Trigonal Ti2Mo5 from first principles

The starting structure is a guess, made by putting other elements into another crystal's structure, and relaxing or resizing it with learned potentials.

Our DFT code relaxed the cell in r2SCAN, with our DFT code's soft PAW datasets, plane waves to 500 eV, Gaussian smearing of 0.1 eV. That geometry also served for the hybrid HSE06 (our DFT code). A copy was also relaxed with PBEsol (our DFT code) and the machine-learned potential PET-MAD-S 1.6.

Computing times, on virtual CPUs of a shared AMD EPYC server
Method | k-points | One run
r2SCAN (our DFT code) | 11×11×11 | 72 s on 1 CPU
r2SCAN (VASP) | 11×11×11 | not given
PBEsol (our DFT code) | 11×11×11 | 42 s on 1 CPU
rMS-RPBEl (VASP) | 11×11×11 | not given
r2SCAN (our DFT code, second run) | 11×11×11 | 50 s on 1 CPU
HSE06 (our DFT code) | 10×10×10 | 41 s on 16 CPUs
PET-MAD-S 1.6 | n/a | under 1 s on 1 CPU
PBEsol+DMFT (w2dynamics) | 10×10×10 | not given
One run is the wall time to compute the 7-atom cell from scratch, at fixed geometry with those k-points, plus any analysis of its bands, orbitals and charges, which differs between methods. DMFT's k-points and times are for primitive cells, which can have fewer atoms, and one run covers its bands and all the iterations of its loop.

HSE06 tends to make a metal's bands too wide and its moments too large, so a GGA is often nearer to measurement. The density of states is a broadened average over interpolated bands, and can be 20% or more from the value at the Fermi level itself.

data_Ti2Mo5
_symmetry_space_group_name_H-M 'R-3m'
_symmetry_Int_Tables_number 166
_cell_length_a 4.438
_cell_length_b 4.438
_cell_length_c 19.235
_cell_angle_alpha 90
_cell_angle_beta 90
_cell_angle_gamma 120
loop_
_atom_site_label
_atom_site_fract_x
_atom_site_fract_y
_atom_site_fract_z
Ti1 0 0 0.4258
Mo1 0 0 0
Mo2 0 0 0.1465
Mo3 0 0 0.2847

At 0 K, PBEsol finds no imaginary vibration at the zone centre.

Formation energy (eV/atom): r2SCAN gives −0.133, PBEsol gives −0.146, PET-MAD-S 1.6 gives −0.171
Volume per atom (Å³): r2SCAN gives 15.62, PBEsol gives 15.26, PET-MAD-S 1.6 gives 15.76
Bulk modulus (GPa): PBEsol gives 227, PET-MAD-S 1.6 gives 174
Density of states at E_F (states/eV per atom): r2SCAN gives 0.76, HSE06 gives 0.64, PBEsol gives 0.77
Shear modulus (GPa): PBEsol gives 80, PET-MAD-S 1.6 gives 73
Debye temperature from elasticity (K): PBEsol gives 404, PET-MAD-S 1.6 gives 385

It has no band gap in r2SCAN, and the states at the Fermi level are mainly Mo d and Ti d. It has none in HSE06 either. Dynamical mean-field theory (PBEsol+DMFT in w2dynamics; U = 3.2 eV and J = 0.53 eV on Mo d; U = 3.7 eV and J = 0.57 eV on Ti d) describes the paramagnet at 600 K. Such results depend on U and J. The paramagnet is a Fermi liquid. It has a mass enhancement of 1.1 and no large unscreened d moment.